Relaxed point defects in Ca3MoO6 (R3)

Each is one defect in a periodic cell, named by the atoms that it adds and removes. Nearby atoms may have rearranged, and its site needn't be the most stable one. Unless it was free, the lattice is the bulk crystal's, which may come from another functional.

Ca in place of one O atom (Ca19Mo6O35, charge +1, atomic moments summing to 1.1 μB), loosely relaxed in r2SCAN:
60
Lattice="5.6532 -6.5278 -4.7926 -2.8266 8.1597 -4.7926 5.6532 6.5278 4.7926" pbc="T T T"
O 1.612 2.98 -7.97
Ca 2.623 4.889 -7.142
Ca 5.598 3.201 -6.696
Ca 2.84 1.565 -6.601
O 6.821 4.814 -5.476
O 6.392 1.42 -5.412
O 1.251 5.068 -5.364
O 3.762 6.016 -5.386
O 3.626 3.339 -5.343
O 3.995 0.265 -5.175
Ca 2.93 8.097 -4.761
Ca 5.657 3.337 -4.163
Mo 5.619 -0.005 -4.129
Mo 2.846 4.886 -4.08
Ca 2.819 1.589 -3.418
O -1.055 8.41 -3.403
O 7.293 -0.295 -3.281
O 7.778 6.429 -3.314
O 1.666 9.551 -3.301
O 4.638 -1.282 -3.207
O 1.753 3.624 -3.228
O -1.228 4.728 -3.217
O 1.554 -0.312 -3.083
O 2.363 6.472 -3.055
O 4.67 8.586 -3.092
O 5.167 1.45 -2.99
O 7.528 3.734 -2.998
O 4.404 4.648 -2.859
Ca 0.121 6.558 -2.658
Ca 8.453 1.644 -2.421
Ca 5.622 6.541 -2.378
Ca -0.021 3.351 -1.683
Ca 2.793 8.263 -1.65
Ca 2.76 -1.638 -1.605
Ca 8.501 -1.589 -1.613
Ca 5.564 3.253 -1.353
O 3.644 0.121 -0.651
O 1.197 1.796 -0.714
O 0.563 5.302 -0.707
O 3.545 12.658 -0.681
O 9.038 0.259 -0.593
O 9.393 2.87 -0.569
O 3.457 10.085 -0.572
O 6.979 1.798 -0.525
O 3.542 3.139 -0.469
O 6.229 5.186 -0.52
O 4.233 6.937 -0.541
Ca 2.817 5.228 -0.356
O 6.756 7.778 -0.404
Ca 8.436 4.874 -0.078
Ca 5.67 9.765 -0.124
Mo 2.806 1.584 0.079
Mo 2.843 11.431 0.631
Mo 8.484 1.659 0.688
Mo 5.631 6.557 0.756
O 7.943 3.187 1.636
O 4.544 5.301 1.606
O 5.081 8.081 1.688
Ca 5.645 3.258 2.25
Ca 5.578 6.539 4.668

Ca in place of one Mo atom (Ca19Mo5O36, charge -4), loosely relaxed in r2SCAN:
60
Lattice="5.6532 -6.5278 -4.7926 -2.8266 8.1597 -4.7926 5.6532 6.5278 4.7926" pbc="T T T"
O 4.386 1.711 -7.855
O 1.585 3.041 -7.945
Ca 2.807 1.607 -6.388
O 4.111 0.116 -5.362
O 6.53 1.237 -5.402
O 3.444 3.51 -5.394
O 1.311 5.036 -5.388
O 6.962 5.034 -5.388
O 3.664 6.175 -5.35
Ca 5.64 3.248 -4.949
Ca 0.023 3.284 -4.828
Mo 5.647 0.001 -4.129
Mo 2.836 4.901 -4.134
O 5.058 1.55 -3.253
O 4.492 4.628 -3.273
O 4.646 -1.309 -3.224
O 1.608 -0.264 -3.244
O 1.779 3.645 -3.214
O 7.457 3.57 -3.242
O -1.236 4.656 -3.165
O 4.72 8.477 -3.189
O 7.234 -0.154 -3.138
O 7.819 6.331 -3.147
O 2.29 6.362 -3.106
O 7.8 -3.034 -3.03
O 1.966 9.455 -3.048
Ca 5.722 -3.266 -2.468
Ca -0.01 6.581 -2.473
Ca 8.508 1.66 -2.443
Ca 5.622 6.478 -2.436
Ca 2.831 1.642 -2.264
Ca 2.83 -1.655 -1.658
Ca 5.668 3.253 -1.668
Ca 8.45 -1.589 -1.574
Ca 0.004 3.299 -1.626
Ca 2.851 8.137 -1.585
O 3.595 0.099 -0.805
O 1.113 1.722 -0.803
O 3.774 3.073 -0.788
O 9.188 0.313 -0.613
O 7 1.746 -0.623
O 9.346 2.911 -0.615
O 0.643 5.193 -0.602
O 6.32 5.151 -0.623
O 4.148 6.573 -0.605
O 6.453 7.788 -0.646
O 3.506 10.025 -0.569
O 3.686 12.624 -0.601
Ca 0.094 0.02 0.011
Ca 5.584 0.059 0.018
Ca 2.801 4.812 0.031
Ca 8.479 4.892 -0.039
Mo 2.822 11.423 0.641
Ca 2.824 1.628 0.741
Mo 8.493 1.611 0.652
Mo 5.641 6.533 0.655
O 5.042 8.087 1.532
O 7.871 3.143 1.578
O 4.645 5.333 1.673
Ca 5.598 3.216 2.299

Ca in place of one Mo atom (Ca19Mo5O36, charge -3, atomic moments summing to 0.8 μB), loosely relaxed in r2SCAN:
60
Lattice="5.6532 -6.5278 -4.7926 -2.8266 8.1597 -4.7926 5.6532 6.5278 4.7926" pbc="T T T"
O 1.604 3.036 -7.955
Ca 2.815 1.609 -6.403
O 4.113 0.126 -5.358
O 6.522 1.239 -5.4
O 3.432 3.512 -5.386
O 6.963 5.027 -5.392
O 1.303 5.052 -5.369
O 3.677 6.167 -5.34
Ca 5.633 3.253 -4.925
Ca 0.022 3.276 -4.83
Ca -2.76 8.149 -4.781
Mo 5.645 0.008 -4.125
Mo 2.833 4.905 -4.124
O 4.63 -1.281 -3.201
O 1.606 -0.276 -3.23
O 5.059 1.555 -3.234
O 1.775 3.65 -3.197
O 7.448 3.571 -3.233
O -1.243 4.635 -3.156
O 4.476 4.619 -3.242
O 7.824 6.334 -3.153
O 4.721 8.486 -3.185
O 7.764 -3.031 -3.067
O 7.234 -0.156 -3.143
O 2.285 6.375 -3.107
O -1.247 8.22 -3.097
O 1.978 9.479 -3.087
Ca -0.011 6.549 -2.459
Ca 5.686 -3.248 -2.448
Ca 2.826 1.644 -2.375
Ca 8.516 1.658 -2.444
Ca 5.623 6.482 -2.432
Ca 2.816 -1.667 -1.66
Ca 5.689 3.253 -1.666
Ca 8.454 -1.6 -1.584
Ca -0.001 3.299 -1.626
Ca 2.842 8.151 -1.593
O 3.595 0.146 -0.824
O 1.155 1.685 -0.829
O 3.734 3.057 -0.811
O 9.179 0.3 -0.613
O 7.004 1.754 -0.618
O 9.36 2.903 -0.611
O 6.308 5.143 -0.614
O 0.632 5.181 -0.589
O 4.145 6.6 -0.599
O 6.477 7.778 -0.634
O 3.502 10.026 -0.569
O 3.694 12.622 -0.593
Ca 5.623 0.053 0.023
Ca 2.792 4.854 0.032
Ca 8.481 4.89 -0.048
Mo 2.819 11.414 0.649
Ca 2.822 1.636 0.747
Mo 8.502 1.611 0.654
Mo 5.642 6.531 0.657
O 7.892 3.144 1.587
O 5.065 8.079 1.552
O 4.637 5.322 1.663
Ca 5.625 3.231 2.316

Mo in place of one O atom (Ca18Mo7O35, charge +2), loosely relaxed in r2SCAN:
60
Lattice="5.6532 -6.5278 -4.7926 -2.8266 8.1597 -4.7926 5.6532 6.5278 4.7926" pbc="T T T"
O 1.578 2.975 -7.915
Ca 2.86 1.614 -6.473
O 3.914 3.534 -5.853
O 6.607 4.618 -5.915
O 1.408 4.989 -5.435
O 3.668 6.157 -5.35
O 6.201 -1.413 -5.26
O 4.125 0.241 -5.224
O 6.627 1.204 -5.186
Ca 5.719 3.164 -4.38
Mo 2.817 5.049 -4.095
Mo 5.614 -0.049 -3.979
O 1.914 3.563 -3.392
O 7.838 6.392 -3.277
O -0.987 8.347 -3.258
O 4.418 4.665 -3.204
O -1.07 4.795 -3.2
O 1.592 9.39 -3.234
O 4.511 -1.229 -3.073
O 1.503 -0.357 -3.086
O 7.56 3.739 -3.139
O 2.222 6.387 -3.058
O 4.599 8.576 -3.148
O 7.209 -0.385 -3.026
O 5.15 1.474 -2.959
Ca 2.796 1.52 -2.701
Ca 5.544 -3.232 -2.55
Ca 8.445 1.623 -2.402
Ca 5.661 6.588 -2.396
Ca 0.046 6.608 -2.247
Mo -0.127 9.913 -2.244
Ca -0.013 3.303 -1.673
Ca 2.819 8.265 -1.601
Ca 2.737 -1.664 -1.507
Ca 8.496 -1.573 -1.523
Ca 5.589 3.322 -1.495
O 3.509 0.266 -0.803
O 1.213 1.771 -0.78
O 3.555 3.13 -0.695
O 3.423 12.646 -0.698
O 9.074 0.303 -0.565
O 4.175 6.797 -0.615
O 3.48 10.133 -0.558
O 6.954 1.879 -0.53
O 9.381 2.902 -0.545
O 6.232 5.168 -0.541
O 6.662 7.719 -0.519
Ca 5.749 9.717 -0.164
Ca 5.639 0.09 -0.128
Ca 11.261 0.053 -0.054
Ca 2.788 5.154 -0.073
Ca 8.435 4.915 0.009
Mo 2.784 1.727 0.274
Mo 8.468 1.674 0.712
Mo 5.622 6.552 0.715
Mo 3.024 11.439 0.718
O 4.504 5.345 1.614
O 5.063 8.125 1.575
O 7.931 3.179 1.69
Ca 5.587 3.286 2.188

Mo in place of one O atom (Ca18Mo7O35, charge +4), loosely relaxed in r2SCAN:
60
Lattice="5.6532 -6.5278 -4.7926 -2.8266 8.1597 -4.7926 5.6532 6.5278 4.7926" pbc="T T T"
O 1.639 2.984 -7.948
Ca 2.818 1.566 -6.579
O 4.044 3.404 -6.038
O 1.413 4.958 -5.358
O 3.669 6.066 -5.281
O 6.116 -1.416 -5.204
O 4.084 0.334 -5.16
O 6.732 1.119 -5.07
Ca 5.751 3.113 -4.399
Mo 2.747 5.08 -3.972
Mo 5.58 -0.058 -3.896
O -0.964 8.484 -3.433
O 1.9 3.569 -3.299
O 7.816 6.426 -3.305
O 1.612 9.505 -3.346
Ca 2.705 1.382 -3.197
O 4.387 4.618 -3.199
O 4.436 -1.22 -3.055
O 7.543 3.788 -3.132
O -1.049 4.839 -3.144
O 4.621 8.619 -3.101
O 2.182 6.43 -2.955
O 7.119 -0.429 -2.891
O 5.1 1.498 -2.944
Ca 5.471 -3.177 -2.486
Ca 8.425 1.643 -2.378
Ca 5.649 6.58 -2.39
Mo -0.079 9.948 -2.327
Ca 0.006 6.666 -2.144
Ca 0.058 3.29 -1.672
Ca 2.799 8.349 -1.608
Ca 8.49 -1.611 -1.492
Ca 5.483 3.327 -1.462
Ca 2.726 -1.676 -1.445
O 0.982 11.043 -1.267
O 1.34 1.572 -1.038
O 3.718 0.251 -0.855
O 3.392 12.65 -0.691
O 6.178 5.185 -0.564
O 4.216 6.903 -0.613
O 8.95 0.274 -0.535
O 9.45 2.859 -0.533
O 3.439 3.198 -0.495
O 3.486 10.169 -0.515
O 6.964 2.036 -0.448
O 6.819 7.722 -0.348
Ca 11.164 0.056 -0.161
Ca 5.731 9.662 -0.154
Ca 5.86 0.108 -0.11
Ca 2.7 5.332 -0.081
Mo 2.843 1.58 0.006
Ca 8.415 4.875 -0.038
Mo 8.505 1.716 0.744
Mo 5.58 6.514 0.741
Mo 3.059 11.458 0.759
O 4.416 5.337 1.603
O 5.057 8.085 1.626
O 7.074 6.016 1.747
O 8.03 3.191 1.77
Ca 5.707 3.349 2.117

Mo in place of one O atom (Ca18Mo7O35, charge +3, atomic moments summing to 0.9 μB), loosely relaxed in r2SCAN:
60
Lattice="5.6532 -6.5278 -4.7926 -2.8266 8.1597 -4.7926 5.6532 6.5278 4.7926" pbc="T T T"
O 1.598 2.963 -7.914
Ca 2.852 1.58 -6.539
O 3.987 3.464 -5.977
O 6.617 4.522 -6.024
O 1.41 4.972 -5.374
O 3.659 6.114 -5.3
O 6.135 -1.427 -5.199
O 4.098 0.299 -5.156
O 6.713 1.123 -5.103
Ca 5.729 3.124 -4.424
Mo 2.775 5.075 -4.012
Mo 5.588 -0.061 -3.902
O -0.961 8.356 -3.379
O 1.623 9.48 -3.359
O 1.916 3.569 -3.322
O 7.824 6.4 -3.281
O 4.414 4.646 -3.216
O -1.06 4.812 -3.164
O 7.542 3.755 -3.148
O 4.595 8.59 -3.149
O 4.461 -1.227 -3.033
Ca 2.717 1.397 -3.033
O 2.192 6.403 -2.971
O 7.146 -0.413 -2.912
O 5.117 1.495 -2.946
Ca 5.504 -3.214 -2.505
Ca 8.442 1.627 -2.382
Ca 5.657 6.596 -2.394
Mo -0.11 9.883 -2.336
Ca 0.008 6.631 -2.169
Ca 0.038 3.293 -1.665
Ca 2.792 8.343 -1.631
Ca 8.502 -1.619 -1.49
Ca 5.534 3.341 -1.493
Ca 2.721 -1.671 -1.437
O 1.309 1.654 -0.959
O 3.605 0.301 -0.883
O 3.375 12.643 -0.696
O 3.499 3.252 -0.563
O 6.199 5.192 -0.562
O 4.219 6.908 -0.622
O 9.017 0.279 -0.546
O 6.969 1.984 -0.498
O 9.432 2.877 -0.523
O 3.504 10.154 -0.532
O 6.81 7.722 -0.355
Ca 5.755 0.12 -0.168
Ca 2.72 5.329 -0.084
Ca 5.751 9.675 -0.146
Ca 8.421 4.881 0.003
Mo 2.844 1.698 0.09
Mo 8.488 1.689 0.728
Mo 5.596 6.533 0.735
Mo 3.042 11.441 0.741
O 4.426 5.353 1.592
O 5.066 8.101 1.618
O 7.985 3.174 1.746
O 7.08 6.032 1.756
Ca 5.643 3.337 2.137
Ca 5.575 6.591 4.69

Mo in place of one Ca atom (Ca17Mo7O36, charge +4), loosely relaxed in r2SCAN:
60
Lattice="5.6532 -6.5278 -4.7926 -2.8266 8.1597 -4.7926 5.6532 6.5278 4.7926" pbc="T T T"
O 4.391 2.078 -7.868
O 1.67 2.769 -7.846
Mo 2.784 1.65 -6.507
O 3.333 3.151 -5.663
O 3.836 0.458 -5.631
O 6.454 1.236 -5.395
O 1.356 5.004 -5.41
O 3.647 6.025 -5.396
O 6.963 5.129 -5.246
Ca 2.888 -1.624 -4.958
Ca 5.6 3.297 -4.942
Mo 2.712 5.021 -4.071
Mo 5.828 0.057 -4.039
O 4.6 -1.112 -3.265
O 1.618 -0.302 -3.251
O 1.803 3.604 -3.257
O 4.348 4.554 -3.296
O 5.082 1.558 -3.215
O 7.353 -0.187 -3.125
O 7.458 3.771 -3.053
O -1.218 4.639 -3.111
O 2.197 6.432 -3.096
O 8.062 6.612 -3.062
O 4.602 8.507 -3.137
O 1.5 9.463 -3.071
Ca 5.554 -3.317 -2.608
Ca 5.737 6.476 -2.588
Ca 2.82 1.594 -2.502
Ca -0.112 6.65 -2.531
Ca 8.599 1.757 -2.428
Ca 2.85 11.324 -2.422
Ca 2.835 -1.63 -1.655
Ca 0.053 3.3 -1.661
Ca 5.634 3.283 -1.662
Ca 8.445 -1.657 -1.581
Ca 2.826 8.131 -1.563
O 6.894 7.855 -0.84
O 9.083 0.261 -0.589
O 1.334 1.807 -0.589
O 6.31 5.2 -0.629
O 0.528 5.252 -0.579
O 4.258 6.661 -0.613
O 3.73 12.619 -0.577
O 3.377 0.198 -0.472
O 6.977 1.83 -0.52
O 3.738 2.83 -0.523
O 9.491 2.813 -0.475
O 3.412 10.013 -0.484
Ca 2.805 4.859 -0.096
Ca 5.682 9.754 -0.144
Ca 5.608 0.037 -0.028
Mo 8.437 1.586 0.654
Mo 2.788 1.667 0.663
Mo 5.601 6.348 0.722
Mo 2.876 11.426 0.676
O 5.202 8.005 1.495
O 2.219 3.193 1.625
O 8.025 3.087 1.693
O 4.615 5.187 1.668
Ca 5.657 6.529 4.686
